Relaxed structures: amorphous SiO2/HfO2 with an oxide layer of 75% Ga and 25% Mg

Each slab has the added oxide between SiO2 below and HfO2 above. Learned potentials melted, quenched and relaxed it. DFT then relaxed only its middle, for up to 12 steps.

A slab (Ga6Hf24Mg2O107Si24), relaxed in r2SCAN:
163
Lattice="10.5 0 0 0 10.5 0 0 0 28" pbc="T T F"
O 4.651 5.591 5.032
O 7.371 4.934 5.06
O 6.246 7.569 5.247
O 1.428 1.684 5.307
O 9.384 2.866 5.302
O 2.756 3.813 5.268
Si 6.162 5.963 5.549
O 9.777 0.232 5.572
O 4.251 1.66 5.734
Si 10.389 1.69 5.875
O 6.855 2.518 5.912
Si 8.045 3.649 5.888
Si 3.29 5.213 5.851
O 2.093 6.323 5.863
O 6.211 10.37 5.873
Si 2.782 2.344 5.956
O 8.3 8.687 6.02
O 0.492 8.458 6.21
Si 6.706 8.83 6.193
Si 5.757 1.38 6.347
Si 9.676 9.382 6.455
Si 1.117 7.121 6.902
O 6.214 5.723 7.154
O 8.59 4.231 7.328
O 3.717 4.89 7.381
O 10.267 6.33 7.387
O 10.495 1.789 7.507
O 2.528 2.356 7.575
O 6.161 8.542 7.689
O 5.701 1.542 7.96
O 9.468 9.701 8.026
O 0.676 4.146 8.192
Si 9.78 4.975 8.154
Si 5.046 5.304 8.186
O 2.06 7.514 8.173
Si 1.121 2.605 8.349
O 4.225 9.871 8.943
O 5.616 4.072 8.986
Si 5.774 9.311 9.09
O 1.378 10.063 9.125
Si 5.623 2.51 9.23
O 4.349 6.397 9.228
Si 10.267 9.951 9.405
O 7.004 10.339 9.43
O 9.241 5.008 9.648
Si 2.78 6.908 9.578
Si 2.842 9.763 9.849
O 1.519 2.294 9.885
O 9.456 0.76 9.977
O 4.274 2.138 9.999
O 7.092 2.336 9.958
Si 7.867 0.896 10.292
O 2.912 8.29 10.478
O 5.831 8.454 10.46
O 10.033 8.745 10.471
O 2.065 5.972 10.633
Si 2.853 1.92 10.743
O 6.941 5.898 10.682
Si 8.401 5.423 10.939
O 2.849 0.334 11.057
O 9.377 6.502 11.678
Mg 5.41 5.689 11.794
Si 9.457 8.102 11.841
O 7.698 0.987 11.888
O 5.492 3.563 12.002
Si 6.312 8.596 11.996
O 2.866 2.75 12.107
O 8.317 4.15 12.094
Ga 7.046 2.643 12.226
O 7.956 8.719 12.187
Mg 2.328 6.393 12.568
O 3.764 5.117 12.811
O 5.785 7.313 12.818
Si 4.071 3.544 12.857
O 5.697 9.796 12.909
O 10.206 8.507 13.197
Ga 8.188 4.766 13.836
O 9.653 0.452 14.132
O 7.109 2.489 14.104
O 4.34 2.779 14.255
O 3.561 7.643 14.253
Ga 5.107 8.631 14.257
O 8.85 6.454 14.399
O 1.461 6.371 14.496
Hf 8.799 9.23 14.47
O 6.581 5.141 14.613
O 9.551 3.805 14.799
Hf 8.796 1.837 15.092
Hf 5.518 1.423 15.218
O 6.867 8.316 15.318
O 4.376 10.125 15.266
Si 2.853 6.728 15.395
O 7.301 0.331 15.455
Hf 10.409 5.508 15.535
O 3.61 5.352 15.71
Ga 7.347 6.536 15.722
Ga 5.226 4.588 15.849
O 9.3 9.224 16.411
O 5.628 2.948 16.572
O 8.888 6.019 16.827
O 2.716 7.73 16.765
O 9.187 1.47 16.934
O 1.223 5.455 16.937
O 5.979 5.971 16.901
O 1.772 0.134 17.12
O 5.364 0.603 17.211
Hf 3.652 9.717 17.179
Hf 7.029 9.704 17.336
Ga 0.185 9.696 17.61
O 5.25 8.605 17.76
O 0.348 7.996 18.354
O 7.601 8.111 18.382
Hf 1.819 6.518 18.489
Hf 5.621 2.051 18.642
O 3.678 2.675 18.626
Hf 2 1.641 18.71
O 0.43 2.851 18.68
Hf 9.039 6.733 18.707
Hf 5.67 6.815 18.66
Hf 9.116 2.058 18.802
O 7.342 2.989 18.792
O 7.267 0.355 18.975
O 3.779 6.027 19.001
O 3.519 0.018 19.074
O 0.054 0.291 19.116
O 0.177 5.586 19.23
O 7.297 5.709 19.219
O 1.979 1.474 20.783
O 5.474 1.473 20.777
O 8.983 1.476 20.775
O 1.98 6.723 20.779
O 5.477 6.724 20.779
O 8.98 6.727 20.777
O 1.978 4.201 20.973
O 5.475 4.202 20.968
O 8.976 4.204 20.97
O 1.98 9.45 20.971
O 5.476 9.452 20.975
O 8.979 9.456 20.971
Hf 0.231 0.072 21.264
Hf 3.727 0.07 21.268
Hf 7.227 0.069 21.262
Hf 0.227 5.321 21.263
Hf 3.726 5.322 21.264
Hf 7.226 5.321 21.262
Hf 1.977 2.737 22.365
Hf 5.475 2.735 22.358
Hf 8.977 2.735 22.358
Hf 1.978 7.986 22.362
Hf 5.477 7.985 22.363
Hf 8.979 7.988 22.359
O 0.228 1.446 22.734
O 3.728 1.447 22.737
O 7.228 1.446 22.728
O 0.228 6.698 22.731
O 3.727 6.696 22.734
O 7.229 6.696 22.731
O 0.225 3.887 22.788
O 3.727 3.888 22.79
O 7.224 3.885 22.784
O 0.228 9.139 22.789
O 3.726 9.137 22.795
O 7.228 9.137 22.788

A slab (Ga6Hf24Mg2O107Si24), relaxed in r2SCAN:
163
Lattice="10.5 0 0 0 10.5 0 0 0 29" pbc="T T F"
O 0.847 8.879 5.388
O 0.932 1.259 5.603
O 0.265 6.257 5.714
O 2.784 7.264 5.73
Si 1.23 7.497 6.158
Si 0.783 10.255 6.239
O 1.045 3.868 6.308
O 5.348 8.243 6.34
O 8.918 4.305 6.377
O 4.71 5.647 6.467
Si 10.377 4.962 6.621
Si 4.135 7.156 6.587
Si 1.398 2.364 6.732
O 9.794 10.191 6.835
O 8.168 1.87 6.958
O 2.973 2.084 7.034
O 4.761 0.127 7.124
O 6.418 3.913 7.155
Si 7.937 3.423 7.331
O 7.31 9.97 7.34
O 2.071 10.156 7.257
Si 5.804 9.42 7.408
Si 8.584 0.428 7.582
Si 3.33 0.616 7.663
Si 5.347 4.935 7.783
O 1.03 7.616 7.787
O 0.608 2.029 8.113
O 3.703 7.353 8.146
O 10.328 5.417 8.184
O 4.253 4.157 8.692
O 5.888 6.121 8.805
O 8.192 3.64 8.905
O 5.713 8.797 8.912
Si 0.256 6.779 8.952
O 9.165 0.664 9.104
Si 4.938 7.411 9.202
O 3.46 0.611 9.271
Si 10.48 1.505 9.556
O 9.466 7.485 9.572
O 1.068 6.129 10.179
Si 3.881 4.117 10.263
O 0.868 0.52 10.403
Si 8.698 3.683 10.422
O 10.05 2.81 10.452
O 3.027 2.809 10.615
O 2.202 8.396 10.566
Si 3.674 1.272 10.728
O 3.331 5.574 10.755
O 8.828 5.211 10.919
O 4.878 7.523 10.858
O 5.284 1.564 11.004
Si 8.948 6.832 10.983
Si 2.219 6.864 10.993
O 7.483 7.496 11.088
O 7.556 2.975 11.365
O 5.13 4.093 11.408
Ga 1.639 9.867 11.549
Si 6.045 2.733 11.81
O 3.122 0.376 11.921
Si 6.138 7.708 11.895
O 9.965 7.25 12.129
Mg 4.317 5.626 12.601
O 2.471 6.923 12.59
O 6.228 8.935 12.95
O 5.962 6.5 13.03
O 0.67 9.519 13.184
O 0.506 1.996 13.397
O 5.951 2.54 13.42
O 1.043 4.923 13.368
Ga 10.2 7.959 13.758
Si 1.901 6.152 13.921
Ga 0.256 0.467 14.253
Ga 0.787 3.451 14.318
O 3.391 5.624 14.384
Hf 6.703 7.815 14.542
O 8.591 7.644 14.58
O 9.056 0.067 14.787
O 1.027 7.149 14.821
Si 6.266 2.769 14.991
O 7.773 3.41 15.104
O 2.155 3.454 15.647
O 5.183 3.731 15.662
O 4.055 0.617 15.896
O 6.465 1.398 15.902
O 10.204 3.907 15.874
O 5.444 6.797 15.908
O 1.067 0.806 15.965
Ga 2.713 1.752 16.003
Ga 4.298 5.291 15.953
O 6.689 8.986 16.228
Hf 7.966 0.054 16.316
Si 8.757 3.426 16.367
O 8.88 1.941 17.19
O 2.897 5.612 17.185
Hf 1.211 4.383 17.368
O 9.403 9.596 17.545
Hf 5.096 0.852 17.585
O 8.265 4.342 17.605
O 3.616 2.326 17.688
Hf 5.714 7.737 17.702
O 1.56 9.347 17.811
O 4.463 9.331 17.797
Hf 0.448 0.506 17.918
O 10.429 5.894 17.868
O 0.982 2.485 18.094
O 5.371 5.5 18.069
Mg 0.61 7.696 18.146
O 6.299 2.635 18.378
O 6.981 10.464 18.389
O 7.466 7.496 18.633
Si 5.867 4.143 18.855
Hf 8.802 5.82 19.123
Hf 8.328 2.643 19.206
Hf 3.377 5.892 19.216
Hf 3.025 9.331 19.23
O 2.027 4.364 19.295
O 2.15 7.437 19.342
Hf 8.376 9.334 19.261
Hf 2.679 2.35 19.403
O 1.76 0.547 19.545
O 4.325 0.7 19.636
O 9.446 0.728 19.616
O 4.667 7.583 19.627
O 9.687 4.033 19.748
O 9.731 7.697 19.702
O 4.51 4.001 19.77
O 7.169 4.438 19.776
O 3.31 2.398 21.362
O 8.557 2.396 21.358
O 3.305 5.89 21.364
O 8.554 5.89 21.366
O 3.308 9.389 21.365
O 8.557 9.387 21.364
O 0.583 2.392 21.559
O 5.834 2.391 21.554
O 0.58 5.891 21.567
O 5.832 5.89 21.561
O 0.583 9.389 21.562
O 5.833 9.39 21.559
Hf 4.721 0.641 21.848
Hf 9.971 0.641 21.845
Hf 4.717 4.14 21.847
Hf 4.718 7.638 21.848
Hf 9.967 4.141 21.851
Hf 9.968 7.641 21.854
Hf 2.055 2.392 22.946
Hf 7.305 2.392 22.942
Hf 7.303 5.889 22.949
Hf 2.054 9.389 22.949
Hf 7.303 9.389 22.947
Hf 2.054 5.889 22.951
O 3.348 0.643 23.317
O 8.597 0.643 23.312
O 3.346 4.14 23.32
O 8.596 4.14 23.323
O 3.345 7.64 23.319
O 8.595 7.641 23.324
O 0.908 0.642 23.372
O 6.157 0.643 23.372
O 0.905 4.139 23.378
O 6.155 4.139 23.372
O 0.905 7.643 23.382
O 6.155 7.641 23.375
